Relaxed structures: Fm-3m Au(111) on Fd-3m Ge(111)

7 cells of Au(111) on 4 of Ge(111), with [3-1-2] along [10-1]; the film is strained by +4.0% and +4.0% in the plane and −5.2% along its normal. The learned potential PET-MAD placed the film on the substrate, for up to three pairs of terminations. DFT then relaxed up to 6 Å on each side of the interface, with the rest of the substrate held and the rest of the film rigid, and the same atoms of each slab alone.

The interface (Au35Ge56H4), relaxed in r2SCAN+rVV10:
95
Lattice="8.0016 0 0 -4.0008 6.9296 0 0 0 48" pbc="T T F"
H 2.011 1.156 7.307
H 6.012 1.156 7.307
H 0.01 4.621 7.307
H 4.011 4.621 7.307
Ge 2.009 1.157 8.849
Ge 6.01 1.157 8.849
Ge 0.009 4.622 8.849
Ge 4.01 4.622 8.849
Ge 0.008 2.312 9.628
Ge 4.009 2.312 9.628
Ge -1.992 5.776 9.628
Ge 2.008 5.776 9.628
Ge 0.007 2.311 12.073
Ge 4.008 2.311 12.073
Ge -1.993 5.775 12.073
Ge 2.008 5.775 12.073
Ge 0.007 0.001 12.895
Ge 4.008 0.001 12.895
Ge -1.993 3.465 12.895
Ge 2.007 3.465 12.895
Ge 0 0 15.344
Ge 4.001 0 15.344
Ge -2 3.465 15.344
Ge 2 3.465 15.344
Ge 2 1.155 16.161
Ge 6.001 1.155 16.161
Ge 0 4.62 16.161
Ge 4.001 4.62 16.161
Ge 2 1.155 18.611
Ge 6.001 1.155 18.611
Ge 0 4.62 18.611
Ge 4.001 4.62 18.611
Ge 0 2.31 19.428
Ge 4.001 2.31 19.428
Ge -2 5.775 19.428
Ge 2 5.775 19.428
Ge 0 2.31 21.878
Ge 4.001 2.31 21.878
Ge -2 5.775 21.878
Ge 2 5.775 21.878
Ge 0 0 22.694
Ge 4.001 0 22.694
Ge -2 3.465 22.694
Ge 2 3.465 22.694
Ge 6 3.457 25.135
Ge 4.003 0.001 25.161
Ge 1.985 3.456 25.157
Ge 4.001 6.91 25.157
Ge 1.99 1.147 25.98
Ge 6.01 1.163 25.972
Ge -0.026 4.621 25.977
Ge 3.995 4.591 25.965
Ge 6.039 1.18 28.443
Ge 3.978 4.562 28.431
Ge -0.047 4.663 28.449
Ge 1.975 1.149 28.456
Ge 1.996 5.786 29.211
Ge 4.008 2.246 29.346
Ge -2.093 5.776 29.341
Ge 0.026 2.372 29.362
Au 3.773 0.858 31.569
Au 6.656 1.855 31.568
Au 1.343 2.787 31.596
Au 4.204 3.668 31.558
Au -0.935 4.938 31.556
Au -3.224 6.628 31.566
Au 1.963 5.745 31.652
Au 7.157 0.175 33.849
Au 1.981 1.133 33.837
Au -0.315 3.243 33.843
Au -2.666 5.05 33.848
Au 4.914 2.126 33.851
Au 2.536 4.087 33.856
Au 0.247 6.154 33.856
Au 5.413 0.499 36.081
Au 0.27 1.489 36.081
Au 3.127 2.479 36.081
Au 5.985 3.469 36.081
Au 0.841 4.459 36.081
Au 3.699 5.449 36.081
Au -1.445 6.439 36.081
Au 3.702 0.828 38.327
Au 6.56 1.818 38.327
Au 1.416 2.808 38.327
Au 4.274 3.798 38.327
Au -0.87 4.788 38.327
Au 1.988 5.778 38.327
Au -3.156 6.767 38.327
Au 7.132 0.169 40.614
Au 1.989 1.159 40.614
Au 4.846 2.149 40.614
Au -0.298 3.139 40.614
Au 2.56 4.128 40.614
Au -2.584 5.118 40.614
Au 0.274 6.108 40.614

The strained slab of Fm-3m Au(111) alone (Au35), relaxed in r2SCAN+rVV10:
35
Lattice="8.0016 0 0 -4.0008 6.9296 0 0 0 22.4" pbc="T T F"
Au 3.689 0.821 6.705
Au 6.547 1.811 6.705
Au 1.403 2.801 6.705
Au 4.261 3.791 6.705
Au -0.883 4.781 6.705
Au 1.975 5.771 6.705
Au -3.169 6.761 6.705
Au 7.118 0.158 8.961
Au 1.974 1.147 8.961
Au 4.832 2.138 8.961
Au -0.312 3.127 8.961
Au 2.546 4.117 8.961
Au -2.598 5.107 8.961
Au 0.259 6.097 8.961
Au 5.399 0.485 11.197
Au 0.255 1.475 11.197
Au 3.113 2.465 11.197
Au 5.97 3.454 11.197
Au 0.826 4.444 11.197
Au 3.684 5.434 11.197
Au -1.46 6.424 11.197
Au 3.687 0.814 13.444
Au 6.545 1.804 13.444
Au 1.401 2.793 13.444
Au 4.259 3.783 13.444
Au -0.885 4.773 13.444
Au 1.973 5.763 13.444
Au -3.171 6.753 13.444
Au 7.118 0.154 15.731
Au 1.974 1.144 15.731
Au 4.832 2.134 15.731
Au -0.312 3.124 15.731
Au 2.545 4.114 15.731
Au -2.599 5.104 15.731
Au 0.259 6.094 15.731
